Relaxed structures from a DFT study of Pd at the Σ3 (110) twist grain boundary in bcc Mo

They can include metastable forms and reference structures, such as a clean host or a free molecule. Learned potentials proposed many of the starting structures, and made any amorphous part.

A periodic cell (Mo155Pd), relaxed in r2SCAN with the first 24 atoms held:
156
Lattice="7.7178 5.4573 0 -7.7178 5.4573 0 -1.2939 -1.0299 29.1011" pbc="T T T"
Mo -3.859 4.106 0.008
Mo 3.859 4.106 0.008
Mo -3.859 6.834 0.008
Mo 3.859 6.834 0.008
Mo -1.278 2.285 0.075
Mo 1.276 3.164 0.08
Mo -1.278 5.014 0.075
Mo 6.44 5.014 0.075
Mo -6.442 5.892 0.08
Mo 1.276 5.893 0.08
Mo -1.278 7.742 0.075
Mo 1.276 8.621 0.08
Mo -3.873 1.317 26.81
Mo 1.288 2.204 26.816
Mo -3.873 4.046 26.81
Mo 3.845 4.046 26.81
Mo -6.43 4.932 26.816
Mo 1.288 4.933 26.816
Mo -3.873 6.774 26.81
Mo 1.288 7.661 26.816
Mo -1.293 0.379 26.88
Mo -1.293 3.108 26.88
Mo -1.293 5.836 26.88
Mo -1.293 8.565 26.88
Mo -0.001 1.366 2.286
Mo 2.574 2.28 2.274
Mo -2.575 3.185 2.272
Mo -0.001 4.095 2.288
Mo -5.145 5.01 2.274
Mo 2.574 5.01 2.273
Mo -2.575 5.913 2.274
Mo 5.143 5.913 2.275
Mo -0.001 6.824 2.287
Mo 2.573 7.739 2.274
Mo -2.575 8.642 2.273
Mo -0.002 9.552 2.288
Mo -1.29 2.285 4.504
Mo 1.284 3.189 4.502
Mo -3.862 4.101 4.497
Mo 3.856 4.1 4.498
Mo -1.292 5.013 4.502
Mo 6.426 5.013 4.503
Mo -6.433 5.918 4.503
Mo 1.285 5.917 4.503
Mo -3.862 6.831 4.496
Mo 3.855 6.83 4.496
Mo -1.291 7.742 4.504
Mo 1.284 8.646 4.502
Mo -0.007 1.379 6.731
Mo 2.57 2.285 6.734
Mo -2.582 3.198 6.731
Mo -0.006 4.106 6.735
Mo -5.149 5.016 6.733
Mo 2.569 5.016 6.732
Mo -2.581 5.924 6.732
Mo 5.136 5.926 6.733
Mo -0.007 6.835 6.732
Mo 2.57 7.744 6.734
Mo -2.581 8.654 6.731
Mo -0.006 9.564 6.733
Mo -1.296 2.294 8.962
Mo 1.278 3.199 8.958
Mo -3.867 4.112 8.972
Mo 3.85 4.109 8.966
Mo -1.298 5.023 8.961
Mo 6.423 5.026 8.961
Mo -6.437 5.927 8.965
Mo 1.279 5.927 8.961
Mo -3.868 6.837 8.968
Mo 3.851 6.841 8.966
Mo -1.296 7.751 8.966
Mo 1.279 8.656 8.96
Mo -0.012 1.396 11.175
Mo 2.567 2.29 11.197
Mo -2.589 3.206 11.196
Mo -0.014 4.117 11.177
Mo -5.166 5.025 11.201
Mo 2.564 5.024 11.183
Mo -2.59 5.928 11.204
Mo 5.138 5.93 11.186
Mo -0.013 6.844 11.174
Mo 2.565 7.756 11.191
Mo -2.581 8.66 11.183
Mo -0.003 9.578 11.181
Mo -1.287 2.317 13.393
Mo 1.267 3.193 13.38
Mo 3.856 4.1 13.442
Mo -1.283 5.048 13.386
Mo 6.447 5.045 13.369
Mo -6.437 5.919 13.423
Mo 1.268 5.924 13.388
Mo 3.855 6.818 13.445
Mo -3.871 6.852 13.432
Mo -1.289 7.783 13.388
Mo 1.264 8.634 13.38
Mo -3.887 4.096 13.496
Mo -0.039 1.343 15.643
Mo 2.567 3.113 15.736
Mo 0.013 4.024 15.69
Mo -2.544 4.895 15.738
Mo 5.136 4.922 15.734
Mo 2.571 5.807 15.743
Mo -0.008 6.762 15.68
Mo -2.617 7.627 15.742
Mo 0.029 9.502 15.691
Mo -2.603 2.2 15.755
Mo -5.152 3.027 15.756
Pd -5.108 5.773 15.76
Mo -1.288 0.369 17.944
Mo 1.298 2.165 17.905
Mo -1.288 3.097 17.943
Mo -3.881 4.041 17.926
Mo 3.853 4.009 17.945
Mo 1.276 4.928 17.942
Mo -1.29 5.828 17.944
Mo 1.28 7.652 17.946
Mo -1.289 8.559 17.931
Mo -6.465 4.913 17.966
Mo 3.857 6.734 17.954
Mo -3.84 6.765 17.991
Mo 0 4.003 20.147
Mo -0.01 1.29 20.16
Mo -2.582 2.209 20.155
Mo -5.15 3.103 20.16
Mo 2.561 3.108 20.163
Mo -2.573 4.924 20.166
Mo 5.144 4.928 20.161
Mo -5.154 5.833 20.163
Mo 2.566 5.83 20.165
Mo -0.009 6.746 20.157
Mo -2.572 7.66 20.172
Mo -0.014 9.469 20.172
Mo -1.292 0.384 22.398
Mo -3.863 1.293 22.393
Mo 1.277 2.198 22.394
Mo -1.291 3.109 22.401
Mo -3.865 4.023 22.394
Mo 3.854 4.023 22.394
Mo -6.439 4.927 22.391
Mo 1.276 4.927 22.393
Mo -1.292 5.837 22.395
Mo -3.865 6.752 22.39
Mo 1.277 7.653 22.395
Mo -1.292 8.569 22.402
Mo -0.008 1.297 24.617
Mo -2.577 2.202 24.616
Mo -5.153 3.118 24.605
Mo 2.564 3.116 24.605
Mo -7.727 4.027 24.616
Mo -0.009 4.027 24.615
Mo -2.577 4.931 24.616
Mo 5.14 4.931 24.619
Mo -5.153 5.845 24.607
Mo 2.565 5.845 24.605
Mo -0.007 6.755 24.618
Mo -2.576 7.659 24.617

A periodic cell (Mo155Pd), relaxed in r2SCAN with the first 24 atoms held:
156
Lattice="7.7178 5.4573 0 -7.7178 5.4573 0 -1.2939 -1.0299 29.1011" pbc="T T T"
Mo -3.859 4.106 0.008
Mo 3.859 4.106 0.008
Mo -3.859 6.834 0.008
Mo 3.859 6.834 0.008
Mo -1.278 2.285 0.075
Mo 1.276 3.164 0.08
Mo -1.278 5.014 0.075
Mo 6.44 5.014 0.075
Mo -6.442 5.892 0.08
Mo 1.276 5.893 0.08
Mo -1.278 7.742 0.075
Mo 1.276 8.621 0.08
Mo -3.873 1.317 26.81
Mo 1.288 2.204 26.816
Mo -3.873 4.046 26.81
Mo 3.845 4.046 26.81
Mo -6.43 4.932 26.816
Mo 1.288 4.933 26.816
Mo -3.873 6.774 26.81
Mo 1.288 7.661 26.816
Mo -1.293 0.379 26.88
Mo -1.293 3.108 26.88
Mo -1.293 5.836 26.88
Mo -1.293 8.565 26.88
Mo 0 1.367 2.288
Mo 2.576 2.28 2.274
Mo -2.574 3.185 2.274
Mo 0.001 4.095 2.286
Mo -5.143 5.009 2.274
Mo 2.575 5.009 2.273
Mo -2.573 5.913 2.273
Mo 5.145 5.914 2.273
Mo 0 6.823 2.287
Mo 2.575 7.738 2.275
Mo -2.573 8.643 2.275
Mo 0 9.55 2.286
Mo -1.287 2.284 4.504
Mo 1.289 3.189 4.502
Mo -3.858 4.101 4.497
Mo 3.861 4.102 4.497
Mo -1.288 5.012 4.503
Mo 6.431 5.013 4.504
Mo -6.43 5.914 4.501
Mo 1.288 5.916 4.502
Mo -3.859 6.829 4.497
Mo 3.859 6.829 4.498
Mo -1.287 7.74 4.504
Mo 1.288 8.645 4.503
Mo 0 1.377 6.731
Mo 2.576 2.283 6.73
Mo -2.576 3.196 6.731
Mo -0.001 4.105 6.735
Mo -5.143 5.011 6.735
Mo 2.576 5.016 6.737
Mo -2.573 5.923 6.733
Mo 5.141 5.924 6.733
Mo 0 6.834 6.733
Mo 2.576 7.743 6.731
Mo -2.575 8.654 6.729
Mo 0.002 9.562 6.733
Mo -1.29 2.288 8.962
Mo 1.291 3.194 8.953
Mo -3.861 4.106 8.964
Mo 3.857 4.108 8.968
Mo -1.291 5.02 8.961
Mo 6.431 5.022 8.96
Mo -6.428 5.926 8.964
Mo 1.29 5.929 8.96
Mo -3.867 6.843 8.954
Mo 3.865 6.849 8.977
Mo -1.287 7.75 8.965
Mo 1.282 8.644 8.97
Mo 0.024 4.089 11.14
Mo -0.002 1.385 11.184
Mo 2.575 2.294 11.201
Mo -2.555 3.23 11.226
Mo -5.144 5.026 11.189
Mo 2.574 5.024 11.188
Mo -2.599 5.94 11.165
Mo 5.141 5.925 11.188
Mo -0.02 6.811 11.204
Mo 2.576 7.755 11.188
Mo -2.573 8.658 11.187
Mo 0.002 9.575 11.174
Mo -1.283 2.286 13.393
Mo 1.248 3.219 13.387
Mo 6.439 5.05 13.389
Pd -1.247 5.083 13.372
Mo -6.435 5.923 13.395
Mo 1.32 5.949 13.391
Mo -3.825 6.809 13.439
Mo 3.879 6.828 13.442
Mo -1.285 7.829 13.379
Mo 1.259 8.644 13.375
Mo -3.892 4.056 13.486
Mo 3.856 4.092 13.451
Mo -0.027 6.759 15.637
Mo -0.002 1.298 15.69
Mo -2.59 2.2 15.749
Mo -5.146 3.086 15.737
Mo 2.568 3.077 15.745
Mo -0.008 4.003 15.698
Mo -2.575 4.932 15.709
Mo 5.129 4.926 15.742
Mo 2.575 5.811 15.744
Mo -0.003 9.495 15.686
Mo -5.13 5.815 15.763
Mo -2.595 7.675 15.751
Mo -1.294 0.373 17.948
Mo 1.277 2.195 17.948
Mo -1.291 3.107 17.933
Mo -6.438 4.925 17.943
Mo 1.268 4.927 17.926
Mo -1.306 5.83 17.93
Mo -3.859 6.735 17.947
Mo 1.27 7.649 17.935
Mo -1.292 8.557 17.94
Mo -3.87 4.001 17.955
Mo 3.847 4.012 17.955
Mo 3.847 6.737 17.951
Mo -0.01 1.288 20.159
Mo -2.579 2.199 20.168
Mo -5.156 3.103 20.163
Mo 2.562 3.105 20.16
Mo -0.011 4.019 20.157
Mo -2.577 4.927 20.16
Mo 5.139 4.928 20.164
Mo -5.154 5.83 20.165
Mo 2.561 5.834 20.163
Mo -0.01 6.743 20.152
Mo -2.578 7.656 20.165
Mo -0.01 9.472 20.158
Mo -1.294 0.38 22.401
Mo -3.866 1.294 22.392
Mo 1.275 2.198 22.394
Mo -1.293 3.11 22.399
Mo -3.867 4.022 22.394
Mo 3.852 4.023 22.394
Mo -6.442 4.927 22.392
Mo 1.275 4.927 22.392
Mo -1.295 5.838 22.399
Mo -3.865 6.752 22.392
Mo 1.274 7.654 22.393
Mo -1.292 8.567 22.399
Mo -0.009 1.298 24.616
Mo -2.577 2.202 24.618
Mo -5.152 3.117 24.604
Mo 2.564 3.117 24.605
Mo -7.728 4.027 24.617
Mo -0.009 4.028 24.618
Mo -2.577 4.931 24.616
Mo 5.14 4.93 24.615
Mo -5.154 5.846 24.606
Mo 2.563 5.845 24.607
Mo -0.009 6.756 24.617
Mo -2.578 7.659 24.617

A periodic cell (Mo155Pd), relaxed in r2SCAN with the first 24 atoms held:
156
Lattice="7.7178 5.4573 0 -7.7178 5.4573 0 -1.2939 -1.0299 29.1011" pbc="T T T"
Mo -3.859 4.106 0.008
Mo 3.859 4.106 0.008
Mo -3.859 6.834 0.008
Mo 3.859 6.834 0.008
Mo -1.278 2.285 0.075
Mo 1.276 3.164 0.08
Mo -1.278 5.014 0.075
Mo 6.44 5.014 0.075
Mo -6.442 5.892 0.08
Mo 1.276 5.893 0.08
Mo -1.278 7.742 0.075
Mo 1.276 8.621 0.08
Mo -3.873 1.317 26.81
Mo 1.288 2.204 26.816
Mo -3.873 4.046 26.81
Mo 3.845 4.046 26.81
Mo -6.43 4.932 26.816
Mo 1.288 4.933 26.816
Mo -3.873 6.774 26.81
Mo 1.288 7.661 26.816
Mo -1.293 0.379 26.88
Mo -1.293 3.108 26.88
Mo -1.293 5.836 26.88
Mo -1.293 8.565 26.88
Mo 0.002 1.355 2.287
Mo 2.577 2.269 2.273
Mo -2.572 3.173 2.274
Mo 0.002 4.082 2.286
Mo -5.141 4.997 2.275
Mo 2.577 4.997 2.275
Mo -2.572 5.901 2.273
Mo 5.146 5.901 2.272
Mo 0.002 6.811 2.288
Mo 2.576 7.726 2.273
Mo -2.571 8.63 2.274
Mo 0.002 9.54 2.286
Mo -1.284 2.26 4.502
Mo 1.291 3.165 4.503
Mo -3.855 4.077 4.496
Mo 3.863 4.078 4.496
Mo -1.284 4.99 4.503
Mo 6.434 4.99 4.504
Mo -6.426 5.893 4.501
Mo 1.291 5.894 4.502
Mo -3.855 6.807 4.497
Mo 3.863 6.807 4.498
Mo -1.284 7.718 4.503
Mo 1.291 8.622 4.503
Mo 0.006 1.342 6.734
Mo 2.582 2.249 6.732
Mo -2.571 3.162 6.733
Mo 0.007 4.069 6.731
Mo -5.137 4.98 6.734
Mo 2.58 4.979 6.734
Mo -2.569 5.889 6.731
Mo 5.147 5.889 6.73
Mo 0.005 6.799 6.734
Mo 2.58 7.708 6.732
Mo -2.571 8.619 6.733
Mo 0.005 9.527 6.732
Mo -1.281 2.247 8.957
Mo 1.295 3.152 8.961
Mo -3.851 4.066 8.968
Mo 3.865 4.062 8.965
Mo -1.283 4.976 8.966
Mo 6.437 4.976 8.961
Mo -6.422 5.881 8.961
Mo 1.292 5.877 8.96
Mo -3.853 6.791 8.972
Mo 3.866 6.793 8.966
Mo -1.282 7.703 8.961
Mo 1.294 8.61 8.965
Mo 0.012 1.328 11.174
Mo 2.587 2.238 11.195
Mo -2.572 3.151 11.196
Mo 0.009 4.05 11.173
Mo -5.13 4.972 11.202
Mo 2.578 4.971 11.188
Mo -2.555 5.874 11.202
Mo 5.151 5.874 11.182
Mo -0.001 6.781 11.183
Mo 2.578 7.696 11.182
Mo -2.567 8.601 11.192
Mo 0.009 9.515 11.174
Mo -1.264 2.25 13.368
Mo 1.287 3.132 13.396
Mo -3.852 4.03 13.432
Mo 3.863 4.062 13.449
Mo -1.285 4.974 13.423
Mo 6.45 4.978 13.382
Mo -6.438 5.858 13.384
Mo 1.269 5.858 13.371
Mo 3.862 6.783 13.445
Mo -1.266 7.719 13.381
Mo 1.29 8.581 13.39
Mo -3.836 6.783 13.491
Mo 0.036 4.027 15.642
Mo -0.019 1.339 15.685
Mo -2.568 2.224 15.728
Mo -5.1 3.167 15.749
Mo 5.142 4.983 15.738
Mo -5.178 5.895 15.739
Mo 2.579 5.872 15.741
Mo -0.027 6.777 15.691
Mo 0.004 9.515 15.678
Mo 2.6 3.134 15.762
Pd -2.611 5.025 15.771
Mo -2.574 7.766 15.757
Mo -1.281 0.413 17.941
Mo 1.283 2.244 17.941
Mo -1.302 3.178 17.904
Mo -6.432 4.972 17.942
Mo 1.285 4.973 17.943
Mo -3.839 6.754 17.927
Mo 3.865 6.787 17.945
Mo 1.285 7.698 17.93
Mo -1.284 8.605 17.946
Mo -3.881 4.031 17.992
Mo 3.858 4.062 17.955
Mo -1.254 5.887 17.97
Mo -0.008 1.337 20.146
Mo -2.566 2.231 20.164
Mo -5.15 3.137 20.172
Mo 2.578 3.129 20.154
Mo 0.001 4.048 20.16
Mo -2.567 4.964 20.164
Mo 5.147 4.967 20.165
Mo -5.15 5.873 20.166
Mo 2.569 5.869 20.162
Mo 0.006 6.786 20.172
Mo -2.573 7.694 20.161
Mo 0.001 9.508 20.157
Mo -1.286 0.404 22.399
Mo -3.86 1.319 22.395
Mo 1.28 2.223 22.395
Mo -1.288 3.134 22.401
Mo -3.859 4.047 22.391
Mo 3.856 4.048 22.393
Mo 1.282 4.947 22.39
Mo -6.436 4.954 22.388
Mo -1.289 5.862 22.398
Mo -3.859 6.776 22.395
Mo 1.281 7.678 22.396
Mo -1.288 8.593 22.403
Mo -0.005 1.311 24.615
Mo -2.574 2.215 24.616
Mo -5.151 3.131 24.606
Mo 2.567 3.129 24.605
Mo -7.725 4.041 24.619
Mo -0.006 4.042 24.617
Mo -2.574 4.944 24.617
Mo 5.143 4.944 24.616
Mo -5.15 5.858 24.606
Mo 2.569 5.857 24.608
Mo -0.005 6.768 24.616
Mo -2.575 7.672 24.616

A periodic cell (Mo155Pd), relaxed in r2SCAN with the first 24 atoms held:
156
Lattice="7.7178 5.4573 0 -7.7178 5.4573 0 -1.2939 -1.0299 29.1011" pbc="T T T"
Mo -3.859 4.106 0.008
Mo 3.859 4.106 0.008
Mo -3.859 6.834 0.008
Mo 3.859 6.834 0.008
Mo -1.278 2.285 0.075
Mo 1.276 3.164 0.08
Mo -1.278 5.014 0.075
Mo 6.44 5.014 0.075
Mo -6.442 5.892 0.08
Mo 1.276 5.893 0.08
Mo -1.278 7.742 0.075
Mo 1.276 8.621 0.08
Mo -3.873 1.317 26.81
Mo 1.288 2.204 26.816
Mo -3.873 4.046 26.81
Mo 3.845 4.046 26.81
Mo -6.43 4.932 26.816
Mo 1.288 4.933 26.816
Mo -3.873 6.774 26.81
Mo 1.288 7.661 26.816
Mo -1.293 0.379 26.88
Mo -1.293 3.108 26.88
Mo -1.293 5.836 26.88
Mo -1.293 8.565 26.88
Mo 0.002 1.356 2.287
Mo 2.576 2.27 2.274
Mo -2.572 3.174 2.274
Mo 0.001 4.084 2.287
Mo -5.142 4.999 2.273
Mo 2.576 4.999 2.273
Mo -2.572 5.903 2.274
Mo 5.146 5.903 2.273
Mo 0.002 6.814 2.286
Mo 2.576 7.727 2.275
Mo -2.572 8.632 2.274
Mo 0.001 9.542 2.287
Mo -1.286 2.263 4.503
Mo 1.29 3.168 4.503
Mo -3.855 4.08 4.497
Mo 3.862 4.08 4.498
Mo -1.284 4.995 4.502
Mo 6.433 4.993 4.503
Mo -6.427 5.896 4.502
Mo 1.29 5.896 4.503
Mo -3.857 6.809 4.497
Mo 3.86 6.808 4.497
Mo -1.285 7.721 4.503
Mo 1.29 8.626 4.503
Mo 0.004 1.345 6.735
Mo 2.579 2.255 6.733
Mo -2.572 3.167 6.729
Mo 0.004 4.074 6.731
Mo -5.141 4.985 6.734
Mo 2.58 4.984 6.734
Mo -2.571 5.897 6.734
Mo 5.146 5.892 6.736
Mo 0.001 6.803 6.733
Mo 2.579 7.711 6.73
Mo -2.573 8.623 6.729
Mo 0.003 9.531 6.732
Mo -1.287 2.255 8.954
Mo 1.293 3.161 8.961
Mo -3.847 4.063 8.954
Mo 3.856 4.057 8.978
Mo -1.286 4.981 8.964
Mo 6.431 4.977 8.96
Mo -6.423 5.886 8.96
Mo 1.292 5.884 8.96
Mo -3.853 6.801 8.964
Mo 3.864 6.799 8.969
Mo -1.278 7.72 8.971
Mo 1.29 8.613 8.963
Mo -0.02 1.362 11.139
Mo 2.558 2.214 11.228
Mo -2.57 3.152 11.201
Mo 0.008 4.065 11.183
Mo -5.111 4.962 11.161
Mo 2.58 4.978 11.19
Mo -2.568 5.878 11.189
Mo 5.147 5.879 11.19
Mo 0.002 6.789 11.172
Mo 2.577 7.703 11.187
Mo -2.572 8.606 11.19
Mo 0.023 9.553 11.203
Mo -1.239 2.232 13.379
Mo 1.293 3.162 13.399
Mo -3.882 4.073 13.44
Mo 3.843 4.052 13.448
Mo -1.275 4.985 13.39
Mo 6.403 4.963 13.391
Pd -6.464 5.822 13.358
Mo 1.284 5.859 13.392
Mo -1.253 7.722 13.37
Mo 1.287 8.537 13.379
Mo -3.82 6.819 13.488
Mo 3.865 6.79 13.454
Mo 0.017 9.517 15.644
Mo 0.002 1.354 15.698
Mo -2.574 2.25 15.741
Mo -0.002 4.058 15.686
Mo 5.135 4.975 15.745
Mo -5.15 5.868 15.71
Mo 2.583 5.864 15.75
Mo 0.001 6.781 15.683
Mo -2.576 7.7 15.733
Mo -5.13 3.121 15.751
Mo 2.587 3.136 15.763
Mo -2.593 4.973 15.757
Mo -1.275 0.412 17.929
Mo 1.282 2.234 17.934
Mo -1.284 3.144 17.948
Mo -3.864 4.058 17.945
Mo -6.418 4.968 17.927
Mo 1.287 4.967 17.948
Mo -1.285 5.87 17.942
Mo 1.286 7.697 17.939
Mo -1.275 8.603 17.936
Mo 3.868 4.055 17.954
Mo -3.853 6.79 17.955
Mo 3.866 6.782 17.955
Mo 0.001 1.317 20.156
Mo -2.568 2.232 20.16
Mo -5.146 3.138 20.163
Mo 2.573 3.137 20.167
Mo 0 4.049 20.159
Mo -2.57 4.964 20.165
Mo 5.151 4.961 20.164
Mo -5.147 5.866 20.16
Mo 2.573 5.866 20.164
Mo 0 6.78 20.158
Mo -2.568 7.69 20.163
Mo 0 9.509 20.153
Mo -1.287 0.404 22.399
Mo -3.859 1.317 22.394
Mo 1.281 2.22 22.392
Mo -1.287 3.132 22.4
Mo -3.859 4.046 22.393
Mo 3.859 4.045 22.392
Mo -6.435 4.95 22.393
Mo 1.282 4.95 22.394
Mo -1.288 5.861 22.399
Mo -3.858 6.776 22.395
Mo 1.281 7.678 22.392
Mo -1.286 8.59 22.4
Mo -0.005 1.31 24.618
Mo -2.575 2.214 24.616
Mo -5.15 3.129 24.607
Mo 2.567 3.13 24.607
Mo -7.724 4.039 24.617
Mo -0.006 4.039 24.616
Mo -2.574 4.942 24.617
Mo 5.144 4.943 24.617
Mo -5.151 5.857 24.605
Mo 2.568 5.857 24.605
Mo -0.006 6.768 24.617
Mo -2.575 7.671 24.615

A periodic cell (Mo155Pd), relaxed in r2SCAN with the first 24 atoms held:
156
Lattice="7.7178 5.4573 0 -7.7178 5.4573 0 -1.2939 -1.0299 29.1011" pbc="T T T"
Mo -3.859 4.106 0.008
Mo 3.859 4.106 0.008
Mo -3.859 6.834 0.008
Mo 3.859 6.834 0.008
Mo -1.278 2.285 0.075
Mo 1.276 3.164 0.08
Mo -1.278 5.014 0.075
Mo 6.44 5.014 0.075
Mo -6.442 5.892 0.08
Mo 1.276 5.893 0.08
Mo -1.278 7.742 0.075
Mo 1.276 8.621 0.08
Mo -3.873 1.317 26.81
Mo 1.288 2.204 26.816
Mo -3.873 4.046 26.81
Mo 3.845 4.046 26.81
Mo -6.43 4.932 26.816
Mo 1.288 4.933 26.816
Mo -3.873 6.774 26.81
Mo 1.288 7.661 26.816
Mo -1.293 0.379 26.88
Mo -1.293 3.108 26.88
Mo -1.293 5.836 26.88
Mo -1.293 8.565 26.88
Mo -0.001 1.366 2.287
Mo 2.574 2.281 2.274
Mo -2.574 3.185 2.273
Mo -0.001 4.095 2.287
Mo -5.144 5.01 2.273
Mo 2.574 5.01 2.273
Mo -2.575 5.914 2.274
Mo 5.143 5.913 2.275
Mo -0.001 6.824 2.286
Mo 2.574 7.739 2.274
Mo -2.574 8.643 2.273
Mo -0.001 9.552 2.287
Mo -1.289 2.284 4.502
Mo 1.287 3.188 4.502
Mo -3.86 4.101 4.498
Mo 3.858 4.101 4.499
Mo -1.288 5.013 4.503
Mo 6.428 5.013 4.503
Mo -6.432 5.917 4.502
Mo 1.286 5.916 4.502
Mo -3.86 6.83 4.496
Mo 3.858 6.829 4.496
Mo -1.289 7.742 4.503
Mo 1.286 8.645 4.502
Mo -0.003 1.376 6.733
Mo 2.572 2.284 6.735
Mo -2.578 3.196 6.731
Mo -0.003 4.104 6.733
Mo -5.144 5.014 6.733
Mo 2.573 5.014 6.733
Mo -2.578 5.926 6.732
Mo 5.141 5.926 6.733
Mo -0.002 6.834 6.734
Mo 2.573 7.741 6.735
Mo -2.578 8.653 6.731
Mo -0.002 9.563 6.733
Mo -1.29 2.29 8.967
Mo 1.285 3.199 8.959
Mo -3.863 4.108 8.964
Mo 3.856 4.11 8.968
Mo -1.292 5.021 8.959
Mo 6.426 5.02 8.963
Mo -6.435 5.927 8.965
Mo 1.283 5.924 8.962
Mo -3.861 6.84 8.966
Mo 3.854 6.835 8.965
Mo -1.29 7.753 8.964
Mo 1.285 8.655 8.957
Mo -0.002 1.387 11.177
Mo 2.567 2.294 11.193
Mo -2.586 3.199 11.177
Mo -0.006 4.111 11.181
Mo -5.142 5.021 11.177
Mo 2.568 5.018 11.199
Mo -2.578 5.93 11.185
Mo 5.142 5.93 11.2
Mo -0.003 6.846 11.173
Mo 2.568 7.751 11.189
Mo -2.576 8.665 11.2
Mo -0.004 9.578 11.185
Mo -1.292 2.335 13.399
Mo 1.264 3.187 13.404
Mo -3.864 4.094 13.439
Mo -1.286 5.05 13.369
Mo 6.449 5.067 13.409
Mo -6.434 5.924 13.389
Mo 1.272 5.925 13.386
Mo -3.871 6.82 13.448
Mo -1.284 7.775 13.382
Mo 1.274 8.66 13.388
Mo 3.854 4.093 13.452
Mo 3.857 6.827 13.455
Pd -0.016 1.306 15.651
Mo -2.621 2.221 15.728
Mo 2.539 3.068 15.749
Mo -0.026 4.097 15.684
Mo -2.584 4.924 15.742
Mo 5.145 4.93 15.739
Mo -5.124 5.773 15.731
Mo -0.011 6.76 15.681
Mo -2.598 7.651 15.743
Mo 0.001 9.423 15.693
Mo -5.158 3.075 15.759
Mo 2.569 5.808 15.752
Mo -1.281 3.077 17.916
Mo 3.847 4.008 17.945
Mo -6.46 4.946 17.92
Mo 1.268 4.926 17.945
Mo -1.302 5.837 17.945
Mo 1.277 7.646 17.949
Mo -1.294 8.557 17.943
Mo -1.314 0.367 17.959
Mo 1.287 2.198 17.957
Mo -3.869 4.008 17.952
Mo -3.871 6.738 17.954
Mo 3.848 6.734 17.956
Mo -0.012 1.287 20.159
Mo -2.58 2.204 20.162
Mo -5.161 3.112 20.157
Mo 2.565 3.108 20.174
Mo -0.012 4.017 20.154
Mo -2.575 4.92 20.157
Mo 5.134 4.923 20.175
Mo -5.157 5.829 20.161
Mo 2.564 5.833 20.163
Mo -0.012 6.745 20.164
Mo -2.584 7.656 20.163
Mo -0.012 9.473 20.156
Mo -1.294 0.383 22.396
Mo -3.867 1.295 22.392
Mo 1.274 2.197 22.391
Mo -1.295 3.11 22.4
Mo -3.867 4.024 22.395
Mo 3.851 4.024 22.396
Mo -6.444 4.927 22.394
Mo 1.274 4.927 22.395
Mo -1.296 5.84 22.398
Mo -3.867 6.75 22.392
Mo 1.275 7.654 22.392
Mo -1.296 8.567 22.402
Mo -0.01 1.299 24.617
Mo -2.578 2.201 24.616
Mo -5.154 3.116 24.605
Mo 2.564 3.116 24.605
Mo -7.727 4.029 24.616
Mo -0.009 4.027 24.616
Mo -2.579 4.931 24.616
Mo 5.139 4.931 24.617
Mo -5.154 5.847 24.606
Mo 2.563 5.848 24.607
Mo -0.01 6.756 24.617
Mo -2.577 7.658 24.618
